Relaxed structures from a DFT study of the reaction SiH3* → SiH* + H2(g) (elimination from an adsorbed fragment; the group's H leaves with one of its own H atoms) at the two atoms of one dimer (Ge-SiH3 and Ge-H) on otherwise H-covered Ge(001)-2×1

They can include metastable forms and reference structures, such as a clean host or a free molecule. Learned potentials proposed many of the starting structures, and made any amorphous part.

A slab (Ge112H50Si), relaxed in r2SCAN+rVV10 with the first 64 atoms held:
163
Lattice="16.001 0 0 0 16.001 0 0 0 25" pbc="T T F"
H 2 0.829 6
H 6 0.829 6
H 10.001 0.829 6
H 14.001 0.829 6
H 2 3.171 6
H 6 3.171 6
H 10.001 3.171 6
H 14.001 3.171 6
H 2 4.829 6
H 6 4.829 6
H 10.001 4.829 6
H 14.001 4.829 6
H 2 7.171 6
H 6 7.171 6
H 10.001 7.171 6
H 14.001 7.171 6
H 2 8.83 6
H 6 8.83 6
H 10.001 8.83 6
H 14.001 8.83 6
H 2 11.172 6
H 6 11.172 6
H 10.001 11.172 6
H 14.001 11.172 6
H 2 12.83 6
H 6 12.83 6
H 10.001 12.83 6
H 14.001 12.83 6
H 2 15.172 6
H 6 15.172 6
H 10.001 15.172 6
H 14.001 15.172 6
Ge 2 2 7
Ge 6 2 7
Ge 10.001 2 7
Ge 14.001 2 7
Ge 2 6 7
Ge 6 6 7
Ge 10.001 6 7
Ge 14.001 6 7
Ge 2 10.001 7
Ge 6 10.001 7
Ge 10.001 10.001 7
Ge 14.001 10.001 7
Ge 2 14.001 7
Ge 6 14.001 7
Ge 10.001 14.001 7
Ge 14.001 14.001 7
Ge 0 2 8.414
Ge 4 2 8.414
Ge 8.001 2 8.414
Ge 12.001 2 8.414
Ge 0 6 8.414
Ge 4 6 8.414
Ge 8.001 6 8.414
Ge 12.001 6 8.414
Ge 0 10.001 8.414
Ge 4 10.001 8.414
Ge 8.001 10.001 8.414
Ge 12.001 10.001 8.414
Ge 0 14.001 8.414
Ge 4 14.001 8.414
Ge 8.001 14.001 8.414
Ge 12.001 14.001 8.414
Ge 4.031 0 9.822
Ge 7.969 0 9.823
Ge 12.031 0 9.823
Ge 15.969 0 9.823
Ge 4.031 4 9.823
Ge 7.969 4 9.822
Ge 12.032 4 9.822
Ge 15.97 4 9.822
Ge 4.031 8 9.822
Ge 7.969 8.001 9.823
Ge 12.032 8 9.822
Ge 15.97 8.001 9.823
Ge 4.032 12 9.823
Ge 7.969 12.001 9.822
Ge 12.033 12.001 9.822
Ge 15.97 12.001 9.823
Ge 2 0 11.149
Ge 2 4 11.15
Ge 10 3.999 11.148
Ge 2 8 11.15
Ge 10 8 11.149
Ge 2 12 11.15
Ge 10.001 12.002 11.148
Ge 10 0 11.15
Ge 6 0 11.32
Ge 14 0 11.321
Ge 6 4 11.321
Ge 14.001 3.999 11.32
Ge 6 8 11.32
Ge 14 8 11.32
Ge 6.001 12.001 11.321
Ge 14.001 12.001 11.32
Ge 1.999 2 12.513
Ge 10 2 12.513
Ge 2 6 12.513
Ge 10.001 5.999 12.511
Ge 2.001 10 12.514
Ge 10.003 10.002 12.51
Ge 1.999 14.001 12.512
Ge 10 14.001 12.513
Ge 5.999 2 12.782
Ge 13.999 2 12.784
Ge 6 6.001 12.783
Ge 14 6 12.782
Ge 6 10 12.783
Ge 14.001 10.001 12.782
Ge 5.999 14.001 12.783
Ge 13.999 14 12.784
Ge 0.117 2 14.072
Ge 3.881 1.999 14.072
Ge 8.117 2.001 14.071
Ge 11.881 2 14.075
Ge 0.117 6 14.072
Ge 3.882 6 14.073
Ge 8.12 6.006 14.07
Ge 11.882 5.997 14.071
Ge 0.118 10.001 14.072
Ge 3.883 10 14.074
Ge 8.121 9.996 14.068
Ge 11.883 10.003 14.071
Ge 0.117 14.001 14.072
Ge 3.881 14 14.072
Ge 8.117 14 14.072
Ge 11.881 14 14.074
Ge 0.752 -0.001 15.333
Ge 3.247 -0.001 15.333
Ge 8.751 0 15.333
Ge 11.246 -0.001 15.334
Ge 0.751 4 15.333
Ge 3.246 3.999 15.333
Ge 8.749 4.002 15.332
Ge 11.245 4.001 15.336
Ge 0.752 8 15.333
Ge 3.247 7.999 15.333
Ge 11.244 8 15.323
Ge 0.751 12.001 15.333
Ge 3.247 12.001 15.334
Ge 8.749 11.998 15.332
Ge 11.245 12 15.336
Ge 8.745 8.001 15.355
H 0.216 -0.001 16.775
H 3.783 0 16.775
H 8.214 0 16.775
H 11.781 0 16.777
H 0.216 3.999 16.775
H 3.779 3.999 16.776
H 8.211 3.997 16.774
H 11.778 4.006 16.779
H 0.216 7.999 16.775
H 3.784 7.998 16.774
H 11.775 8.001 16.769
H 0.215 12.001 16.775
H 3.779 12.003 16.777
H 8.212 12 16.773
H 11.779 11.997 16.779
Si 7.996 8.006 17.606
H 6.511 8.034 17.661
H 8.485 6.787 18.298
H 8.53 9.202 18.306

A slab (Ge112H48Si), relaxed in r2SCAN+rVV10 with the first 64 atoms held:
161
Lattice="16.001 0 0 0 16.001 0 0 0 25" pbc="T T F"
H 2 0.829 6
H 6 0.829 6
H 10.001 0.829 6
H 14.001 0.829 6
H 2 3.171 6
H 6 3.171 6
H 10.001 3.171 6
H 14.001 3.171 6
H 2 4.829 6
H 6 4.829 6
H 10.001 4.829 6
H 14.001 4.829 6
H 2 7.171 6
H 6 7.171 6
H 10.001 7.171 6
H 14.001 7.171 6
H 2 8.83 6
H 6 8.83 6
H 10.001 8.83 6
H 14.001 8.83 6
H 2 11.172 6
H 6 11.172 6
H 10.001 11.172 6
H 14.001 11.172 6
H 2 12.83 6
H 6 12.83 6
H 10.001 12.83 6
H 14.001 12.83 6
H 2 15.172 6
H 6 15.172 6
H 10.001 15.172 6
H 14.001 15.172 6
Ge 2 2 7
Ge 6 2 7
Ge 10.001 2 7
Ge 14.001 2 7
Ge 2 6 7
Ge 6 6 7
Ge 10.001 6 7
Ge 14.001 6 7
Ge 2 10.001 7
Ge 6 10.001 7
Ge 10.001 10.001 7
Ge 14.001 10.001 7
Ge 2 14.001 7
Ge 6 14.001 7
Ge 10.001 14.001 7
Ge 14.001 14.001 7
Ge 0 2 8.414
Ge 4 2 8.414
Ge 8.001 2 8.414
Ge 12.001 2 8.414
Ge 0 6 8.414
Ge 4 6 8.414
Ge 8.001 6 8.414
Ge 12.001 6 8.414
Ge 0 10.001 8.414
Ge 4 10.001 8.414
Ge 8.001 10.001 8.414
Ge 12.001 10.001 8.414
Ge 0 14.001 8.414
Ge 4 14.001 8.414
Ge 8.001 14.001 8.414
Ge 12.001 14.001 8.414
Ge 4.031 0 9.822
Ge 7.969 0 9.822
Ge 12.03 0 9.823
Ge 15.969 0 9.823
Ge 4.031 4 9.822
Ge 7.964 3.998 9.817
Ge 12.033 3.998 9.818
Ge 15.971 4 9.821
Ge 4.035 8 9.825
Ge 7.973 8.001 9.829
Ge 12.025 8 9.827
Ge 15.969 8.001 9.825
Ge 4.033 12 9.823
Ge 7.966 12.003 9.817
Ge 12.036 12.003 9.817
Ge 15.973 12.001 9.821
Ge 2 0 11.149
Ge 2 4 11.149
Ge 9.997 3.992 11.133
Ge 2.002 12 11.15
Ge 10.001 12.01 11.132
Ge 9.999 0 11.152
Ge 2.001 8 11.15
Ge 10 8 11.171
Ge 6 -0.001 11.319
Ge 13.999 0 11.321
Ge 6 4.001 11.32
Ge 14.002 3.997 11.317
Ge 6.003 8 11.328
Ge 13.995 8 11.323
Ge 6.002 11.999 11.322
Ge 14.003 12.006 11.317
Ge 1.999 2 12.512
Ge 9.997 2.002 12.508
Ge 2 6 12.513
Ge 9.988 5.977 12.512
Ge 2.004 10.001 12.513
Ge 9.996 10.023 12.512
Ge 2.001 14.001 12.512
Ge 9.998 13.998 12.509
Ge 5.999 1.999 12.78
Ge 14 2.001 12.785
Ge 6.005 5.996 12.789
Ge 14.007 5.995 12.782
Ge 6.008 10.002 12.791
Ge 14.014 10.006 12.78
Ge 6 14 12.781
Ge 14.001 14.002 12.785
Ge 0.118 2 14.073
Ge 3.882 2 14.071
Ge 8.116 1.998 14.069
Ge 11.878 2 14.07
Ge 11.882 5.941 14.067
Ge 0.121 6 14.076
Ge 3.883 5.999 14.072
Ge 8.118 5.994 14.09
Ge 0.125 10.002 14.076
Ge 3.886 10 14.074
Ge 8.127 10 14.089
Ge 11.892 10.075 14.069
Ge 0.119 14.001 14.072
Ge 3.883 14.001 14.072
Ge 8.117 13.997 14.07
Ge 11.879 14.006 14.07
Ge 11.119 8.009 15.111
Ge 0.753 0 15.333
Ge 3.248 0 15.332
Ge 11.243 0.002 15.33
Ge 0.754 3.998 15.335
Ge 3.249 4 15.333
Ge 0.755 8 15.335
Ge 3.251 7.999 15.334
Ge 0.755 12.003 15.335
Ge 3.25 12.001 15.335
Ge 8.749 15.999 15.328
Ge 8.735 3.989 15.35
Ge 11.227 3.975 15.362
Ge 8.631 7.991 15.409
Ge 8.739 12.006 15.353
Ge 11.23 12.034 15.367
H 0.217 -0.001 16.775
H 3.784 0 16.774
H 8.213 -0.001 16.77
H 11.782 0.001 16.771
H 0.218 3.998 16.777
H 3.785 3.999 16.775
H 8.202 3.974 16.791
H 11.782 3.985 16.795
H 11.388 7.829 16.783
H 0.217 8.001 16.776
H 3.786 7.999 16.776
H 0.217 12.002 16.777
H 3.785 12.005 16.777
H 8.204 12.02 16.794
H 11.788 12.022 16.799
Si 9.817 7.92 17.539
H 9.931 9.44 17.496
